Relaxed structures from a DFT study of the aqueous cleavage of the Y-O bond of Y(OH)2(H2O)-OY(OH)2(H2O) (a cluster model of Y2O3) by HF with H3O⁺; 3 further explicit waters, its parts already together

They can include metastable forms and fragments. Learned potentials proposed many of the starting structures.

The reactants' complex (1 F, 18 H, 11 O and 2 Y atoms, charge +1, singlet), relaxed in B3LYP-D4 in a continuum of water:
32
pbc="F F F"
O 1.858 1.437 0.729
Y 0.124 1.106 2.025
O 0.252 1.952 3.974
O -1.255 2.829 1.199
O -1.134 -0.191 0.685
Y -0.4 -0.73 -1.36
O 0.478 1.503 -1.597
O -0.605 -2.863 -0.959
O -2.349 0.409 -2.088
F -1.802 2.762 -1.273
O 0.063 -1.132 -3.673
O 1.821 -0.882 -0.545
O 1.058 -2.985 1.088
O 0.715 -1.022 2.899
H 2.663 1.933 0.93
H -0.156 1.943 4.848
H -1.104 3.748 1.467
H -1.502 2.841 0.217
H 1.06 1.676 -0.809
H -0.488 -3.576 -1.601
H -2.554 0.416 -3.035
H -2.254 1.374 -1.806
H -0.032 -0.43 -4.337
H -0.209 -1.954 -4.112
H -1.821 -0.755 1.069
H -0.298 2.119 -1.51
H 1.855 -1.632 0.088
H 2.018 -0.05 -0.02
H 1.381 -3.873 1.3
H 0.387 -3.079 0.339
H 0.843 -1.789 2.277
H 1.389 -1.106 3.589

The products' complex (1 F, 18 H, 11 O and 2 Y atoms, charge +1, singlet), relaxed in B3LYP-D4 in a continuum of water:
32
pbc="F F F"
O -1.862 1.409 0.751
Y -0.761 -0.177 1.908
O -1.959 -0.37 3.657
O 0.946 1.14 2.343
O -1.029 -1.471 -0.052
Y 1.217 0.858 -1.79
O -0.061 2.486 -0.718
O 2.366 0.829 0.232
O -0.75 0.762 -3.092
F 2.617 1.425 -3.215
O 2.66 -1.957 0.437
O 1.118 -1.332 -1.583
O -2.741 0.244 -1.411
O 0.741 -2.012 2.297
H -2.401 2.058 1.226
H -2.773 -0.861 3.829
H 1.822 1.024 1.086
H 0.79 2.07 2.558
H -0.474 3.152 -1.288
H 2.754 -0.058 0.388
H -0.77 0.131 -3.829
H -1.569 0.581 -2.546
H -3.691 0.311 -1.588
H 2.122 -1.855 -0.409
H -1.74 -1.086 -0.61
H 3.301 -2.666 0.283
H 1.063 -1.904 -2.362
H -0.808 2.115 -0.111
H -0.217 -1.503 -0.649
H -2.549 0.778 -0.576
H 1.502 -2.068 1.652
H 1.137 -2.053 3.181

An intermediate (1 F, 18 H, 11 O and 2 Y atoms, charge +1, singlet), relaxed in B3LYP-D4 in a continuum of water:
32
pbc="F F F"
O 0.765 -0.675 -2.448
Y -1.165 0.198 -1.789
O -2.986 0.583 -2.778
O -1.861 -1.798 -0.771
O -0.601 0.833 0.268
Y 0.801 -0.441 1.55
O 2.369 1.245 0.833
O -0.825 -1.983 1.568
O 1.735 -1.671 -0.252
F 2.261 -1.071 2.949
O -2.52 -0.741 3.218
O -0.279 0.739 3.343
O 2.269 1.445 -1.86
O -0.228 2.304 -2.481
H 0.924 -1.175 -3.26
H -3.778 0.795 -3.279
H -1.485 -1.935 0.177
H -2.807 -2.002 -0.735
H 2.412 1.353 -0.156
H -0.632 -2.899 1.815
H 1.394 -1.349 -1.156
H 2.702 -1.651 -0.309
H -1.982 -1.287 2.572
H -3.236 -0.351 2.693
H -0.567 1.788 0.424
H 3.287 1.159 1.134
H 0.126 0.701 4.223
H -1.182 0.326 3.434
H 1.851 0.587 -2.171
H 3.07 1.575 -2.389
H 0.738 2.274 -2.275
H -0.57 3.124 -2.091

An intermediate (1 F, 18 H, 11 O and 2 Y atoms, charge +1, singlet), relaxed in B3LYP-D4 in a continuum of water:
32
pbc="F F F"
O -2.017 1.385 0.776
Y -0.728 0.063 2.047
O -1.859 -0.055 3.81
O 0.966 1.38 2.396
O -0.383 -0.778 -0.23
Y 1.185 0.591 -1.646
O -0.19 2.367 -0.799
O -0.671 0.246 -3.114
O 2.376 1.14 0.282
F 2.168 1.798 -3.045
O 1.24 -2.885 -0.066
O 2.223 -1.327 -1.857
O -2.701 0.005 -1.343
O 0.635 -1.889 2.375
H -2.608 2.024 1.199
H -2.489 -0.21 4.519
H -0.795 0.882 -3.835
H 0.903 2.284 2.734
H -0.6 2.927 -1.476
H -1.53 0.202 -2.624
H 3.149 0.6 0.504
H 1.849 1.281 1.158
H -3.571 -0.417 -1.32
H 1.737 -2.375 -0.799
H -1.264 -0.798 -0.681
H 1.071 -3.78 -0.394
H 3.122 -1.447 -2.192
H -0.943 2.066 -0.185
H 0 -1.696 -0.233
H -2.624 0.596 -0.53
H 1.368 -1.846 3.008
H 0.983 -2.335 1.562
